Relaxed structures from a DFT study of B at the coincidence interface of Mo(110) with Ru(0001)

They can include metastable forms and reference structures, such as a clean host or a free molecule. Learned potentials proposed many of the starting structures, and made any amorphous part.

A slab (Mo89Ru64), relaxed in r2SCAN with the first 31 atoms held:
153
Lattice="-5.4571 -7.7175 0 11.8238 -2.5725 0 0 0 32.57" pbc="T T F"
Ru -0.762 -8.306 12.695
Ru -5.352 -7.652 12.705
Ru 6.519 -7.525 12.748
Ru 1.784 -7.045 12.729
Ru 4.373 -6.079 12.733
Ru -0.421 -5.485 12.729
Ru 6.842 -4.699 12.705
Ru 9.372 -3.754 12.748
Ru 4.514 -3.25 12.744
Ru -0.374 -2.723 12.733
Ru 2.246 -1.647 12.744
Ru 4.053 -8.742 12.829
Ru -2.884 -6.584 12.793
Ru 9.046 -6.485 12.829
Ru 7.026 -2.016 12.793
Ru 2.083 -4.283 12.865
Mo -3.232 -7.916 15
Mo 2.267 -7.928 15.035
Mo 4.99 -7.882 15.046
Mo 7.729 -7.918 15.009
Mo -0.415 -7.815 15.035
Mo 1.317 -5.367 15.029
Mo 6.768 -5.432 15.014
Mo -1.415 -5.324 15.035
Mo 4.039 -5.251 15.029
Mo 9.545 -5.314 15.046
Mo 0.518 -2.761 15.029
Mo 5.887 -2.788 15
Mo 11.262 -2.821 15.014
Mo 3.181 -2.73 15.032
Mo 8.598 -2.745 15.009
Ru 5.663 -8.872 6.511
Ru 0.884 -8.382 6.51
Ru -3.888 -7.897 6.504
Ru 8.158 -7.739 6.501
Ru 3.387 -7.263 6.511
Ru -1.378 -6.782 6.51
Ru 5.893 -6.13 6.518
Ru 1.119 -5.648 6.506
Ru 8.391 -5.01 6.512
Ru 3.622 -4.538 6.5
Ru -1.159 -4.05 6.51
Ru 10.896 -3.88 6.517
Ru 6.124 -3.403 6.503
Ru 1.332 -2.921 6.5
Ru 8.626 -2.28 6.501
Ru 3.841 -1.799 6.501
Ru 4.069 -8.708 8.544
Ru -0.704 -8.227 8.518
Ru 6.582 -7.569 8.536
Ru 1.802 -7.083 8.524
Ru -2.963 -6.594 8.53
Ru 4.302 -5.974 8.529
Ru -0.46 -5.483 8.524
Ru 6.815 -4.826 8.519
Ru 2.04 -4.348 8.531
Ru -2.748 -3.888 8.544
Ru 9.312 -3.711 8.536
Ru 4.53 -3.247 8.519
Ru -0.248 -2.757 8.529
Ru 7.045 -2.096 8.53
Ru 2.246 -1.632 8.519
Ru -0.005 -0.005 8.519
Ru 5.651 -8.851 10.637
Ru 0.876 -8.368 10.634
Ru -3.839 -7.895 10.605
Ru 8.15 -7.75 10.629
Ru 3.374 -7.274 10.642
Ru -1.365 -6.782 10.634
Ru 5.91 -6.1 10.631
Ru 1.142 -5.616 10.607
Ru 8.412 -5.015 10.637
Ru 3.626 -4.55 10.639
Ru -1.166 -4.063 10.642
Ru 6.11 -3.354 10.604
Ru 1.317 -2.92 10.639
Ru 8.619 -2.292 10.628
Ru 3.819 -1.828 10.597
Ru -0.905 -1.281 10.632
Mo 6.794 -9.204 17.247
Mo -2.303 -6.62 17.246
Mo 7.701 -4.058 17.245
Mo 4.981 -4.044 17.248
Mo 1.34 -1.471 17.25
Mo 4.073 -1.464 17.247
Mo 6.798 -1.479 17.243
Mo 4.067 -9.201 17.254
Mo 0.432 -6.615 17.276
Mo 3.155 -6.613 17.259
Mo 5.887 -6.626 17.255
Mo 8.612 -6.626 17.255
Mo 10.429 -4.05 17.252
Mo -0.471 -4.046 17.26
Mo 2.254 -4.044 17.259
Mo -3.208 -7.906 19.483
Mo -0.479 -7.904 19.468
Mo 2.25 -7.91 19.471
Mo 4.979 -7.908 19.472
Mo 7.705 -7.912 19.471
Mo -1.394 -5.335 19.482
Mo 1.335 -5.333 19.483
Mo 4.069 -5.332 19.469
Mo 6.794 -5.34 19.466
Mo 9.529 -5.337 19.477
Mo 0.431 -2.761 19.462
Mo 3.158 -2.756 19.475
Mo 5.887 -2.762 19.472
Mo 8.612 -2.765 19.468
Mo 11.345 -2.769 19.471
Mo 1.335 -9.192 21.704
Mo 4.069 -9.193 21.693
Mo 6.797 -9.189 21.706
Mo -2.298 -6.624 21.705
Mo 0.428 -6.625 21.705
Mo 3.159 -6.622 21.696
Mo 5.888 -6.623 21.705
Mo 8.61 -6.621 21.702
Mo -0.484 -4.055 21.713
Mo 10.441 -4.053 21.698
Mo 2.243 -4.046 21.699
Mo 4.982 -4.049 21.693
Mo 7.704 -4.049 21.695
Mo 1.342 -1.467 21.709
Mo 4.071 -1.476 21.705
Mo -0.509 -7.888 23.95
Mo 2.257 -7.916 23.935
Mo 4.969 -7.901 23.936
Mo 7.734 -7.928 23.947
Mo 1.347 -5.348 23.947
Mo 4.064 -5.331 23.934
Mo 6.789 -5.335 23.934
Mo 9.51 -5.335 23.943
Mo 3.172 -2.764 23.941
Mo 5.895 -2.762 23.934
Mo 8.619 -2.767 23.932
Mo 11.336 -2.748 23.946
Mo -3.201 -7.904 23.962
Mo -1.397 -5.337 23.962
Mo 0.43 -2.763 23.962
Mo 6.738 -9.196 26.029
Mo 0.489 -6.619 26.03
Mo 8.603 -6.561 26.032
Mo -0.468 -4.025 26.022
Mo 1.328 -1.501 26.022
Mo 4.081 -1.536 26.031
Mo 1.318 -9.173 26.052
Mo 4.071 -9.207 26.071
Mo 3.156 -6.608 26.068
Mo 5.908 -6.643 26.054
Mo 2.269 -4.07 26.062
Mo 7.722 -4.051 26.062
Mo 4.96 -4.047 26.061
Mo 10.412 -4.029 26.061

A slab (BMo90Ru64), relaxed in r2SCAN with the first 31 atoms held:
155
Lattice="-5.4571 -7.7175 0 11.8238 -2.5725 0 0 0 32.57" pbc="T T F"
Ru -0.761 -8.306 12.695
Ru -5.352 -7.652 12.705
Ru 6.519 -7.525 12.748
Ru 1.785 -7.045 12.729
Ru 4.373 -6.079 12.733
Ru -0.421 -5.485 12.729
Ru 6.843 -4.699 12.705
Ru 9.372 -3.754 12.748
Ru 4.515 -3.25 12.744
Ru -0.373 -2.723 12.733
Ru 2.247 -1.647 12.744
Ru 4.053 -8.742 12.829
Ru -2.884 -6.584 12.793
Ru 9.047 -6.485 12.829
Ru 7.027 -2.016 12.793
Ru 2.083 -4.283 12.865
Mo -3.232 -7.916 15
Mo 2.268 -7.928 15.035
Mo 4.991 -7.882 15.046
Mo 7.729 -7.918 15.009
Mo -0.414 -7.815 15.035
Mo 1.317 -5.367 15.029
Mo 6.769 -5.432 15.014
Mo -1.415 -5.324 15.035
Mo 4.04 -5.251 15.029
Mo 9.545 -5.314 15.046
Mo 0.519 -2.761 15.029
Mo 5.887 -2.788 15
Mo 11.263 -2.821 15.014
Mo 3.182 -2.73 15.032
Mo 8.598 -2.745 15.009
B 6.818 -4.825 5.422
Ru 6.061 -3.283 6.45
Ru 5.676 -8.882 6.51
Ru 0.88 -8.382 6.507
Ru -3.891 -7.884 6.506
Ru 3.376 -7.253 6.51
Ru -1.389 -6.783 6.515
Ru 5.825 -6.226 6.466
Ru 1.13 -5.644 6.508
Ru -3.632 -5.221 6.502
Ru 8.522 -5.032 6.458
Ru 3.559 -4.525 6.503
Ru -1.153 -4.046 6.509
Ru 1.335 -2.933 6.504
Ru 8.659 -2.236 6.5
Ru 3.841 -1.793 6.5
Ru -0.929 -1.312 6.516
Ru 4.073 -8.701 8.548
Ru -0.706 -8.227 8.522
Ru 6.596 -7.572 8.535
Ru 1.797 -7.082 8.535
Ru -2.962 -6.601 8.537
Ru 4.292 -5.963 8.529
Ru -0.456 -5.484 8.529
Ru 6.811 -4.832 8.508
Ru 2.032 -4.348 8.538
Ru 9.308 -3.697 8.531
Ru 4.515 -3.249 8.523
Ru -0.246 -2.76 8.534
Ru 7.061 -2.091 8.527
Ru 2.243 -1.629 8.523
Ru -0.002 -0.009 8.53
Ru -2.743 -3.902 8.55
Ru 5.652 -8.848 10.636
Ru 0.876 -8.373 10.632
Ru -3.836 -7.898 10.611
Ru 8.147 -7.75 10.644
Ru 3.378 -7.272 10.643
Ru -1.364 -6.783 10.638
Ru 5.908 -6.102 10.625
Ru 1.14 -5.614 10.615
Ru 8.412 -5.011 10.626
Ru -1.166 -4.064 10.643
Ru 10.911 -3.856 10.629
Ru 6.111 -3.356 10.593
Ru 1.316 -2.919 10.644
Ru 8.619 -2.292 10.643
Ru 3.818 -1.828 10.598
Ru 3.627 -4.554 10.655
Mo 6.792 -9.204 17.245
Mo -2.303 -6.62 17.243
Mo 7.699 -4.056 17.245
Mo 4.982 -4.046 17.247
Mo 1.341 -1.47 17.248
Mo 4.076 -1.465 17.246
Mo 6.798 -1.479 17.243
Mo 4.066 -9.2 17.252
Mo 0.434 -6.617 17.275
Mo 3.156 -6.614 17.258
Mo 5.886 -6.627 17.256
Mo 8.61 -6.626 17.254
Mo 10.431 -4.053 17.255
Mo -0.472 -4.048 17.258
Mo 2.253 -4.042 17.262
Mo -3.209 -7.908 19.474
Mo -0.478 -7.905 19.468
Mo 2.252 -7.911 19.473
Mo 4.977 -7.908 19.474
Mo 7.705 -7.912 19.47
Mo -1.394 -5.333 19.473
Mo 1.339 -5.336 19.479
Mo 4.069 -5.333 19.471
Mo 6.794 -5.34 19.468
Mo 9.525 -5.335 19.474
Mo 0.432 -2.761 19.472
Mo 3.162 -2.759 19.472
Mo 5.887 -2.763 19.474
Mo 8.612 -2.765 19.47
Mo 11.34 -2.766 19.467
Mo 1.337 -9.195 21.699
Mo 4.069 -9.195 21.702
Mo 6.796 -9.194 21.702
Mo -2.298 -6.624 21.7
Mo 0.429 -6.622 21.701
Mo 3.158 -6.622 21.705
Mo 5.886 -6.622 21.7
Mo 8.614 -6.621 21.702
Mo 10.435 -4.051 21.701
Mo -0.48 -4.049 21.704
Mo 2.249 -4.049 21.702
Mo 4.979 -4.049 21.7
Mo 7.707 -4.049 21.703
Mo 1.338 -1.474 21.7
Mo 4.067 -1.477 21.705
Mo -3.209 -7.907 23.945
Mo -0.48 -7.909 23.945
Mo 2.249 -7.908 23.945
Mo 4.977 -7.91 23.945
Mo 7.706 -7.908 23.943
Mo -1.39 -5.336 23.945
Mo 1.34 -5.334 23.946
Mo 4.067 -5.336 23.946
Mo 6.797 -5.335 23.945
Mo 9.524 -5.336 23.945
Mo 0.43 -2.764 23.945
Mo 3.158 -2.763 23.942
Mo 5.888 -2.763 23.945
Mo 8.615 -2.763 23.943
Mo 11.344 -2.762 23.945
Mo 1.339 -9.194 26.067
Mo 4.069 -9.193 26.069
Mo 6.795 -9.194 26.067
Mo -2.299 -6.622 26.066
Mo 0.43 -6.621 26.069
Mo 3.158 -6.622 26.066
Mo 5.888 -6.622 26.068
Mo 8.616 -6.621 26.069
Mo 2.247 -4.051 26.069
Mo 7.706 -4.05 26.067
Mo -0.48 -4.049 26.067
Mo 4.976 -4.049 26.067
Mo 10.433 -4.049 26.067
Mo 1.34 -1.478 26.067
Mo 4.068 -1.476 26.067
